Relaxed structures from a DFT study of the aqueous equilibrium [Zn(C2H8N2)(H2O)4]²⁺ ⇌ [Zn(C2H8N2)(OH)(H2O)3]⁺ + H⁺; ligand, in any protonation state: ethylenediamine

They can include metastable forms and fragments. Learned potentials proposed many of the starting structures.

A dissolved species (2 C, 16 H, 2 N, 4 O and 1 Zn atoms, charge +2, singlet), relaxed in B3LYP-D4 in a continuum of water:
25
pbc="F F F"
Zn 0.607 -0.054 -0.133
N -1.338 -0.736 -0.648
C -2.255 -0.244 0.404
C -1.868 1.178 0.798
N -0.448 1.213 1.209
H -1.607 -0.355 -1.559
H -1.397 -1.753 -0.734
H -2.158 -0.911 1.274
H -3.306 -0.268 0.074
H -2.535 1.539 1.596
H -1.985 1.849 -0.067
H -0.347 0.869 2.168
H -0.094 2.172 1.208
O 2.542 0.715 0.449
O 0.648 1.484 -1.694
O 1.699 -1.302 -1.536
O 0.915 -1.646 1.345
H 3.288 0.143 0.207
H 2.648 0.888 1.398
H 0.18 1.258 -2.514
H 1.542 1.738 -1.973
H 1.552 -2.254 -1.415
H 1.478 -1.126 -2.465
H 1.836 -1.941 1.423
H 0.402 -2.456 1.188

A dissolved species (2 C, 14 H, 2 N, 3 O and 1 Zn atoms, charge +2, singlet), relaxed in B3LYP-D4 in a continuum of water:
22
pbc="F F F"
Zn 0.465 0.254 -0.464
N -0.198 0.785 1.436
C -1.498 0.109 1.658
C -1.452 -1.295 1.063
N -1.057 -1.214 -0.362
H -0.287 1.796 1.554
H 0.488 0.476 2.132
H -1.747 0.057 2.729
H -2.275 0.704 1.155
H -0.697 -1.9 1.588
H -2.429 -1.787 1.189
H -1.858 -0.933 -0.935
H -0.763 -2.129 -0.709
O 1.925 1.841 -0.482
O -0.215 1.106 -2.232
O 2.038 -1.095 -0.643
H 2.861 -0.744 -1.024
H 2.539 1.84 -1.235
H 0.404 1.68 -2.714
H -0.589 0.5 -2.894
H 2.491 1.872 0.307
H 1.855 -1.923 -1.117

A dissolved species (2 C, 18 H, 2 N, 5 O and 1 Zn atoms, charge +2, singlet), relaxed in B3LYP-D4 in a continuum of water:
28
pbc="F F F"
Zn 0.725 -0.13 0.68
N -2.375 0.77 -0.813
C -2.061 -0.13 -1.937
C -0.57 -0.258 -2.219
N 0.181 -0.987 -1.166
H -2.057 1.72 -1.026
H -3.39 0.834 -0.7
H -2.477 -1.124 -1.705
H -2.542 0.213 -2.869
H -0.116 0.737 -2.343
H -0.462 -0.789 -3.178
H 1.078 -1.278 -1.563
H -0.307 -1.865 -0.959
O 2.827 -0.099 0.119
O -1.234 -0.05 1.391
O 1.048 -2.114 1.523
O 1.465 0.633 2.59
O 0.693 1.938 0.035
H 3.151 -0.894 -0.335
H 3.417 0.016 0.881
H -1.762 0.306 0.562
H -1.361 0.598 2.1
H 0.342 -2.395 2.128
H 1.871 -2.209 2.03
H 1.153 0.128 3.359
H 1.196 1.55 2.763
H 1.537 2.4 0.163
H 0.031 2.482 0.492

A dissolved species (2 C, 12 H, 2 N, 2 O and 1 Zn atoms, charge +2, singlet), relaxed in B3LYP-D4 in a continuum of water:
19
pbc="F F F"
Zn -0.675 0.622 -0.296
N -0.539 -1.171 0.683
C 0.852 -1.638 0.439
C 1.813 -0.453 0.494
N 1.364 0.604 -0.451
H -0.703 -1.041 1.686
H -1.217 -1.869 0.367
H 1.152 -2.398 1.176
H 0.878 -2.097 -0.56
H 2.834 -0.787 0.26
H 1.816 -0.016 1.504
H 1.807 1.5 -0.233
H 1.645 0.371 -1.409
O -1.703 0.717 -2.027
O -1.492 2.203 0.652
H -1.61 -0.042 -2.629
H -2.456 2.176 0.786
H -2.658 0.89 -1.958
H -1.108 2.428 1.517

A dissolved species (2 C, 14 H, 2 N, 3 O and 1 Zn atoms, charge +2, singlet), relaxed in B3LYP-D4 in a continuum of water:
22
pbc="F F F"
Zn 0.272 -0.697 -0.234
N 0.486 0.592 1.369
C -0.097 1.875 0.895
C -1.345 1.61 0.057
N -1.025 0.685 -1.062
H -0.031 0.245 2.181
H 1.451 0.729 1.677
H 0.665 2.382 0.285
H -0.351 2.532 1.74
H -2.118 1.131 0.675
H -1.749 2.562 -0.317
H -0.572 1.194 -1.826
H -1.881 0.283 -1.45
O 2.026 0.11 -1.24
O -1.353 -1.797 0.721
O 0.925 -2.525 -0.879
H 2.194 -0.245 -2.129
H 2.861 -0.013 -0.758
H -1.79 -2.455 0.156
H -1.101 -2.283 1.524
H 0.653 -3.295 -0.351
H 1.879 -2.62 -1.033

A dissolved species (2 C, 16 H, 2 N, 4 O and 1 Zn atoms, charge +2, singlet), relaxed in B3LYP-D4 in a continuum of water:
25
pbc="F F F"
Zn -0.127 0.882 0.908
N 1.145 -0.2 -2.096
C 0.003 -1.156 -2.038
C -0.207 -1.783 -0.667
N -0.94 -0.913 0.286
H 1.275 0.138 -3.057
H 1.021 0.68 -1.457
H -0.897 -0.618 -2.37
H 0.208 -1.955 -2.763
H 0.76 -2.057 -0.218
H -0.774 -2.714 -0.819
H -1.871 -0.714 -0.095
H -1.113 -1.452 1.139
O 0.777 1.862 -0.498
O -2.004 2.002 0.645
O 1.738 -0.06 1.648
O -0.339 1.45 2.888
H -2.167 2.228 -0.285
H 2.254 -0.443 0.92
H 1.64 2.193 -0.209
H 0.028 0.856 3.563
H -2.813 1.556 0.944
H 1.617 -0.789 2.278
H 2.023 -0.662 -1.828
H -1.238 1.67 3.181

A dissolved species (2 C, 14 H, 2 N, 3 O and 1 Zn atoms, charge +2, singlet), relaxed in B3LYP-D4 in a continuum of water:
22
pbc="F F F"
Zn 1.309 -0.401 0.305
N -1.892 -1.012 -0.898
C -2.216 0.188 -0.073
C -1.2 1.315 -0.197
N 0.009 1.136 0.651
H -1.834 -0.767 -1.895
H -2.635 -1.715 -0.808
H -3.194 0.558 -0.408
H -2.317 -0.144 0.97
H -0.878 1.433 -1.242
H -1.709 2.244 0.1
H 0.57 1.992 0.587
H -0.28 1.085 1.635
O 2.57 -0.546 1.921
O 0.426 -2.035 -0.12
O 2.718 0.218 -1.054
H 0.897 -2.558 -0.785
H 2.19 -0.972 2.708
H 2.516 0.019 -1.984
H 2.963 0.286 2.236
H 2.946 1.163 -1.03
H -0.959 -1.487 -0.619

A dissolved species (2 C, 18 H, 2 N, 5 O and 1 Zn atoms, charge +2, singlet), relaxed in B3LYP-D4 in a continuum of water:
28
pbc="F F F"
Zn -0.129 0.138 1.008
N 0.165 -1.345 -0.506
C -0.575 -1.179 -1.777
C 0.07 -0.182 -2.727
N 0.252 1.173 -2.13
H 1.161 -1.495 -0.698
H -0.15 -2.207 -0.056
H -0.64 -2.136 -2.318
H -1.601 -0.865 -1.535
H -0.575 -0.078 -3.609
H 1.054 -0.541 -3.063
H 0.221 1.902 -2.85
H -0.483 1.391 -1.336
O 1.777 1.129 0.439
O -1.175 1.514 0.004
O -0.249 1.332 2.837
O -1.806 -1.016 1.834
O 1.134 -1.099 2.356
H 1.159 1.253 -1.65
H 1.919 1.993 0.858
H 2.575 0.614 0.643
H -2.105 1.255 -0.06
H 0.539 1.294 3.402
H -0.396 2.275 2.659
H -2.308 -0.517 2.499
H -2.464 -1.283 1.171
H 0.675 -1.9 2.655
H 1.956 -1.418 1.95

A dissolved species with 12 outer waters (2 C, 40 H, 2 N, 16 O and 1 Zn atoms, charge +2, singlet), relaxed in B3LYP-D4 in a continuum of water:
61
pbc="F F F"
Zn -0.538 0.019 0.261
N -2.656 -0.048 -0.057
C -3.298 0.313 1.221
C -2.515 1.436 1.897
N -1.102 1.038 2.062
H -2.912 0.614 -0.794
H -2.952 -0.972 -0.376
H -3.299 -0.578 1.866
H -4.346 0.626 1.082
H -2.985 1.689 2.861
H -2.54 2.337 1.266
H -1.003 0.404 2.857
H -0.525 1.852 2.272
O 1.588 0.241 0.4
O -0.401 1.978 -0.817
O -0.213 -1.06 -1.591
O -0.571 -1.851 1.365
H 2.113 -0.555 0.662
H 1.846 0.962 1.03
H -1.174 2.092 -1.428
H 0.395 1.921 -1.396
H -0.968 -1.696 -1.681
H 0.591 -1.631 -1.538
H 0.086 -1.892 2.099
H -0.474 -2.693 0.865
O -0.314 -4.143 -0.175
H -0.165 -5.023 0.202
H 0.532 -3.87 -0.604
O -2.485 1.954 -2.546
H -2.706 2.754 -3.046
H -1.973 1.377 -3.174
O 1.847 -2.836 -1.198
H 2.35 -2.596 -0.384
H 2.501 -3.131 -1.849
O 1.337 -1.842 3.338
H 1.393 -0.926 3.725
H 1.292 -2.454 4.087
O 0.221 3.872 1.057
H -0.054 3.278 0.315
H 0.508 4.696 0.638
O 2.94 -2.002 1.171
H 2.465 -2.061 2.038
H 3.882 -1.912 1.375
O 2.027 1.471 -2.028
H 2.047 0.894 -1.23
H 1.883 0.869 -2.774
O -2.263 -2.847 -1.592
H -2.498 -3.262 -2.436
H -1.698 -3.505 -1.124
O 2.126 2.269 2.105
H 3.008 2.668 2.082
H 1.497 2.958 1.76
O -0.909 0.258 -3.959
H -0.156 0.74 -4.368
H -0.539 -0.191 -3.168
O 1.425 0.698 4.255
H 1.7 1.309 3.53
H 2.062 0.847 4.97
O 1.137 1.679 -5.214
H 1.873 1.129 -5.528
H 1.557 2.336 -4.636

A dissolved species with 12 outer waters (2 C, 38 H, 2 N, 15 O and 1 Zn atoms, charge +2, singlet), relaxed in B3LYP-D4 in a continuum of water:
58
pbc="F F F"
Zn 0.027 0.493 0.075
N -1.002 1.546 1.536
C -2.412 1.106 1.512
C -2.466 -0.409 1.334
N -1.697 -0.79 0.133
H -0.92 2.561 1.412
H -0.583 1.339 2.451
H -2.942 1.395 2.433
H -2.912 1.599 0.664
H -2.002 -0.9 2.203
H -3.514 -0.745 1.276
H -2.262 -0.649 -0.708
H -1.471 -1.785 0.151
O 1.832 1.695 0.301
O -0.259 1.107 -1.859
O 1.289 -1.169 0.162
H 2.225 -0.958 -0.083
H 2.634 1.134 0.184
H 0.472 1.677 -2.197
H -0.342 0.324 -2.464
H 1.917 2.131 1.189
H 0.984 -1.906 -0.436
O -4.091 -2.922 -0.943
H -4.377 -2.42 -0.164
H -3.85 -2.234 -1.613
O 0.312 -3.033 -1.494
H 0.912 -3.718 -1.825
H -0.449 -3.515 -1.062
O -0.032 4.496 1.558
H 0.686 3.998 2.006
H 0.331 4.717 0.687
O 1.871 2.822 2.745
H 1.497 2.091 3.303
H 2.708 3.084 3.156
O 0.63 0.768 3.983
H 0.837 -0.139 3.641
H 0.572 0.686 4.946
O 3.845 0.804 -2.961
H 3.459 0.217 -3.63
H 3.178 1.519 -2.831
O -3.379 -1.115 -2.877
H -2.404 -1.112 -3.034
H -3.613 -0.189 -2.714
O 1.065 -1.688 2.882
H 1.193 -1.57 1.913
H 1.862 -2.147 3.19
O -0.643 -1.169 -3.225
H -0.265 -1.899 -2.67
H -0.318 -1.314 -4.126
O -1.777 -4.241 -0.325
H -1.706 -4.247 0.641
H -2.627 -3.766 -0.522
O 3.707 -0.162 -0.44
H 4.572 -0.407 -0.079
H 3.85 0.11 -1.385
O 1.936 2.674 -2.256
H 1.925 3.619 -2.472
H 1.985 2.608 -1.274

A dissolved species (2 C, 11 H, 2 N, 2 O and 1 Zn atoms, charge +1, singlet), relaxed in B3LYP-D4 in a continuum of water:
18
pbc="F F F"
Zn 0.985 0.411 -0.657
N -0.589 -0.863 -1.118
C -1.43 -0.913 0.103
C -1.534 0.483 0.709
N -0.175 1.029 0.95
H -0.284 -1.801 -1.388
H -1.13 -0.498 -1.908
H -2.435 -1.305 -0.114
H -0.943 -1.596 0.816
H -2.047 1.158 0.007
H -2.123 0.446 1.638
H 0.213 0.647 1.817
H -0.209 2.043 1.072
O 2.316 -0.984 0.198
O 1.989 1.42 -1.899
H 3.232 -0.675 0.296
H 2.101 2.33 -1.59
H 2.063 -1.331 1.069

A dissolved species (2 C, 13 H, 2 N, 3 O and 1 Zn atoms, charge +1, singlet), relaxed in B3LYP-D4 in a continuum of water:
21
pbc="F F F"
Zn 0.015 0.126 1.124
N -0.624 -1.236 -0.334
C -0.028 -0.769 -1.609
C -0.071 0.755 -1.676
N 0.59 1.334 -0.482
H -0.355 -2.203 -0.144
H -1.645 -1.225 -0.396
H -0.55 -1.195 -2.479
H 1.016 -1.114 -1.639
H 0.403 1.1 -2.608
H -1.116 1.1 -1.682
H 0.332 2.317 -0.37
H 1.607 1.313 -0.594
O 2.13 -0.798 1.106
O -0.018 0.197 3.028
O -1.998 1.194 1.128
H 0.791 -0.182 3.397
H -2.531 1.088 0.324
H 2.385 -1.224 0.272
H 2.244 -1.485 1.782
H -2.576 0.907 1.852

A dissolved species (2 C, 13 H, 2 N, 3 O and 1 Zn atoms, charge +1, singlet), relaxed in B3LYP-D4 in a continuum of water:
21
pbc="F F F"
Zn 1.454 0.332 0.482
N -0.881 -0.685 -1.884
C -1.887 -0.508 -0.801
C -1.398 -0.955 0.568
N -0.468 0.002 1.216
H -0.591 -1.667 -1.96
H -1.286 -0.426 -2.791
H -2.772 -1.1 -1.068
H -2.177 0.553 -0.789
H -0.899 -1.933 0.496
H -2.29 -1.086 1.2
H -0.318 -0.306 2.181
H -0.931 0.913 1.299
O 2.716 -0.875 1.259
O 1.838 2.234 1.372
O 1.235 0.779 -1.395
H 1.182 2.919 1.162
H 1.999 0.514 -1.927
H 3.556 -0.854 0.779
H 1.898 2.224 2.342
H 0.02 -0.076 -1.74

A dissolved species (2 C, 13 H, 2 N, 3 O and 1 Zn atoms, charge +1, singlet), relaxed in B3LYP-D4 in a continuum of water:
21
pbc="F F F"
Zn -0.194 0.663 0.636
N 0.088 -1.401 0.414
C 1.146 -1.62 -0.597
C 0.976 -0.621 -1.737
N 0.957 0.751 -1.191
H -0.793 -1.822 0.104
H 0.326 -1.859 1.296
H 1.125 -2.648 -0.989
H 2.118 -1.462 -0.105
H 1.779 -0.762 -2.478
H 0.015 -0.796 -2.245
H 0.583 1.411 -1.875
H 1.909 1.063 -0.979
O -1.95 1.24 -0.43
O -1.826 0.195 2.208
O 0.546 1.925 1.884
H -1.952 -0.74 2.436
H -2.681 1.486 0.16
H 1.296 2.387 1.482
H -1.849 1.982 -1.047
H -1.621 0.63 3.051

A dissolved species with 12 outer waters (2 C, 37 H, 2 N, 15 O and 1 Zn atoms, charge +1, singlet), relaxed in B3LYP-D4 in a continuum of water:
57
pbc="F F F"
Zn 0.597 -0.167 -0.475
N 1.174 -2.157 -0.741
C 2.306 -2.211 -1.687
C 2.091 -1.199 -2.81
N 1.861 0.135 -2.23
H 0.371 -2.669 -1.117
H 1.415 -2.611 0.15
H 2.437 -3.22 -2.11
H 3.222 -1.957 -1.131
H 2.952 -1.216 -3.497
H 1.196 -1.476 -3.389
H 1.43 0.767 -2.908
H 2.742 0.569 -1.947
O -1.1 0.41 -1.581
O -0.885 -0.829 1.059
O 1.256 1.25 0.713
H -1.327 -1.663 0.755
H -1.743 0.829 -0.964
H 1.968 1.732 0.25
H -0.879 1.091 -2.275
H -0.433 -1.056 1.914
O -4.739 0.137 -0.73
H -5.198 0.775 -1.296
H -4.036 0.655 -0.275
O 0.608 4.035 -1.544
H 0.509 4.989 -1.683
H 0.12 3.827 -0.704
O -3.008 -1.59 -2.078
H -3.719 -1.042 -1.669
H -2.246 -0.971 -2.086
O -0.295 2.224 -3.371
H -0.963 2.609 -3.957
H 0.005 2.963 -2.785
O -2.067 -3.049 0.026
H -2.812 -3.395 0.54
H -2.476 -2.599 -0.758
O -0.552 3.112 0.734
H 0.159 2.38 0.795
H -0.441 3.66 1.525
O 2.012 0.804 3.171
H 1.729 1.01 2.219
H 1.688 1.546 3.702
O 3.057 2.872 -0.91
H 3.609 3.508 -0.432
H 2.257 3.382 -1.175
O 1.904 -3.348 1.927
H 1.468 -4.203 2.055
H 1.39 -2.714 2.484
O -2.592 1.27 0.622
H -1.991 2.046 0.721
H -2.064 0.513 0.97
O 0.502 -1.429 3.288
H 1.059 -0.612 3.385
H 0.036 -1.571 4.143
O -0.833 -1.877 5.677
H -1.705 -1.451 5.688
H -1.023 -2.82 5.803

A dissolved species with 12 outer waters (2 C, 35 H, 2 N, 14 O and 1 Zn atoms, charge +1, singlet), relaxed in B3LYP-D4 in a continuum of water:
54
pbc="F F F"
Zn 0.081 0.782 0.723
N -1.546 -0.469 0.944
C -2.101 -0.157 2.28
C -2.057 1.353 2.516
N -0.683 1.867 2.303
H -1.309 -1.459 0.867
H -2.247 -0.287 0.215
H -3.136 -0.519 2.382
H -1.487 -0.673 3.034
H -2.718 1.858 1.795
H -2.421 1.583 3.529
H -0.106 1.697 3.131
H -0.695 2.882 2.136
O 1.593 -0.351 1.497
O 0.518 1.532 -0.994
H 2.518 -0.081 1.227
H 0.46 2.499 -0.983
H 1.475 -1.306 1.231
O -1.063 -3.463 -0.641
H -0.828 -3.012 -1.49
H -2.002 -3.221 -0.471
O -0.178 -2.193 -2.913
H -0.499 -1.262 -2.88
H 0.76 -2.149 -2.604
O -3.741 -2.715 -0.349
H -3.703 -1.815 -0.747
H -3.979 -2.564 0.578
O 2.866 0.582 -1.759
H 3.207 1.035 -2.563
H 1.988 1.006 -1.526
O -1.117 0.417 -2.717
H -1.132 0.931 -3.538
H -0.492 0.905 -2.089
O 2.373 -2.124 -1.834
H 2.578 -1.158 -1.799
H 2.094 -2.369 -0.927
O 3.983 0.472 0.671
H 4.666 -0.215 0.699
H 3.715 0.542 -0.284
O -3.426 -0.195 -1.433
H -4.087 0.504 -1.537
H -2.638 0.084 -1.966
O -0.744 4.747 1.481
H -0.406 5.382 2.132
H -1.654 5.039 1.314
O 1.229 -0.008 4.266
H 0.372 -0.418 4.458
H 1.367 -0.173 3.308
O 1.208 -2.845 0.659
H 0.314 -3.085 0.292
H 1.496 -3.598 1.195
O 3.932 1.791 -4.028
H 3.995 2.757 -3.962
H 3.406 1.637 -4.829

A dissolved species with 12 outer waters (2 C, 39 H, 2 N, 16 O and 1 Zn atoms, charge +1, singlet), relaxed in B3LYP-D4 in a continuum of water:
60
pbc="F F F"
Zn 0.941 0.036 -0.413
N 1.093 -2.07 -0.803
C 2.035 -2.257 -1.923
C 1.801 -1.182 -2.981
N 1.902 0.152 -2.363
H 0.178 -2.45 -1.052
H 1.403 -2.592 0.016
H 1.936 -3.255 -2.379
H 3.058 -2.17 -1.527
H 2.516 -1.314 -3.808
H 0.787 -1.287 -3.396
H 1.487 0.862 -2.967
H 2.882 0.412 -2.234
O -1.079 0.073 -1.398
O 0.008 -0.375 1.605
O 0.89 1.99 0.068
H -0.981 -0.461 1.696
H -1.784 0.514 -0.852
H 1.021 2.534 -0.728
H -0.995 0.628 -2.216
H 0.269 0.326 2.222
O 2.935 -0.163 0.627
H 3.083 -0.99 1.143
H 2.996 0.586 1.26
O -1.222 3.082 1.016
H -1.082 3.294 1.951
H -0.361 2.62 0.686
O -1.203 5.076 -0.832
H -2.082 5.12 -1.237
H -1.285 4.405 -0.105
O -1.887 -2.495 -1.747
H -2.759 -2.564 -2.164
H -1.686 -1.525 -1.7
O 3.288 -2.583 1.905
H 2.359 -2.821 2.136
H 3.763 -2.558 2.749
O 0.603 3.697 -2.343
H -0.044 4.272 -1.858
H 1.156 4.3 -2.861
O -2.616 -0.911 1.867
H -2.89 -0.954 2.812
H -2.504 -1.845 1.556
O 0.567 -2.971 2.264
H 0.326 -3.168 3.182
H 0.39 -2.005 2.147
O -1.962 -3.383 0.887
H -1.887 -3.118 -0.06
H -1.049 -3.371 1.242
O -0.689 1.644 -3.582
H -1.485 1.968 -4.029
H -0.255 2.449 -3.201
O -2.996 1.194 0.151
H -2.438 1.903 0.554
H -2.983 0.461 0.808
O 2.698 2.275 1.922
H 1.972 2.254 1.213
H 2.228 2.279 2.769
O -3.353 -0.893 4.526
H -4.241 -1.249 4.688
H -2.772 -1.427 5.09
